Relaxed surfaces of Al2HfO5 (Cmcm)

Miller indices refer to the conventional cell with roughly a = 3.7 Å, b = 9.6 Å, c = 10.3 Å. A slab's termination, or an adsorbate's site, needn't be the most stable one. Unless it was free, the lattice is the bulk crystal's, which may come from another functional.

A (011) slab (12 Al, 6 Hf and 30 O atoms), relaxed in r2SCAN:
48
Lattice="3.6344 0 0 0 13.9616 0 0 0 25.8289" pbc="T T F"
O 0 13.665 7.591
O 1.817 2.359 8.105
Hf 1.817 0.433 8.166
Al 0 11.815 8.391
O 0 10.036 8.469
O 1.817 12.121 8.476
Al 1.817 3.729 9.194
O 1.817 5.597 9.359
O 0 3.956 9.534
Al 0 5.865 9.897
O 1.817 0.216 10.09
O 0 11.995 10.241
Hf 0 9.621 10.327
O 0 7.596 10.498
Al 1.817 12.235 10.49
O 1.817 10.286 10.922
O 1.817 2.893 11.044
Hf 0 3.454 11.707
O 0 5.441 11.718
Al 1.817 0.772 11.797
O 0 1.232 12.071
O 1.817 12.908 12.172
Al 0 7.155 12.343
O 0 8.97 12.858
O 1.817 7.244 12.971
Al 1.817 9.059 13.486
O 0 3.306 13.657
O 1.817 1.02 13.758
Al 0 1.48 14.032
O 1.817 10.773 14.111
Hf 1.817 12.76 14.122
O 0 13.321 14.785
O 0 5.927 14.907
Al 0 3.979 15.339
O 1.817 8.617 15.331
Hf 1.817 6.593 15.502
O 1.817 4.219 15.588
O 0 2.036 15.739
Al 1.817 10.349 15.932
O 1.817 12.258 16.295
O 0 10.616 16.47
Al 0 12.485 16.635
O 0 4.093 17.353
Al 1.817 4.399 17.438
O 1.817 6.178 17.359
Hf 0 1.82 17.663
O 0 13.855 17.724
O 1.817 2.549 18.238

A (110) slab (16 Al, 8 Hf and 40 O atoms), relaxed in r2SCAN with the first 28 atoms held:
64
Lattice="5.0931 0 0 0 10.2166 0 0 0 27.2919" pbc="T T F"
O 0.522 7.662 11.193
Hf 0.828 2.554 11.31
Al 1.283 5.592 11.484
Al 1.283 9.733 11.484
O 2.141 1.152 11.812
O 2.141 3.956 11.812
O 2.858 6.26 12.085
O 2.858 9.065 12.085
Al 3.716 0.484 12.413
Al 3.716 4.624 12.413
Hf 4.172 7.662 12.587
O 4.477 2.554 12.704
O 0.164 5.74 13.002
O 0.164 9.585 13.002
O 3.538 0.632 14.29
O 3.538 4.477 14.29
O 4.319 7.662 14.588
Hf 4.624 2.554 14.705
Al 5.08 5.592 14.879
Al 5.08 9.733 14.879
O 0.845 1.152 15.207
O 0.845 3.956 15.207
O 1.561 6.26 15.48
O 1.561 9.065 15.48
Al 2.419 0.484 15.808
Al 2.419 4.624 15.808
Hf 2.875 7.662 15.982
O 3.18 2.554 16.099
O 1.262 0.632 7.532
O 1.262 4.476 7.532
Hf 2.147 2.554 7.851
O 1.979 7.662 7.873
Al 2.578 5.641 8.248
Al 2.578 9.684 8.248
O 3.545 1.179 8.335
O 3.545 3.929 8.335
O 4.239 6.228 8.588
O 4.239 9.097 8.588
Al 0.004 0.5 8.957
Al 0.004 4.608 8.957
Hf 0.46 7.662 9.119
O 0.823 2.554 9.291
O 1.483 5.742 9.667
O 1.483 9.583 9.667
O 4.837 0.651 10.866
O 4.837 4.457 10.866
O 3.958 5.76 16.426
O 3.958 9.565 16.426
O 2.219 0.634 17.625
O 2.219 4.474 17.625
O 2.88 7.662 18.001
Hf 3.243 2.554 18.173
Al 3.698 5.609 18.335
Al 3.698 9.716 18.335
O 4.556 1.12 18.704
O 4.556 3.989 18.704
Al 1.124 0.533 19.044
Al 1.124 4.576 19.044
O 0.157 6.287 18.957
O 0.157 9.038 18.957
O 1.723 2.554 19.419
Hf 1.556 7.662 19.44
O 2.44 5.741 19.76
O 2.44 9.584 19.76
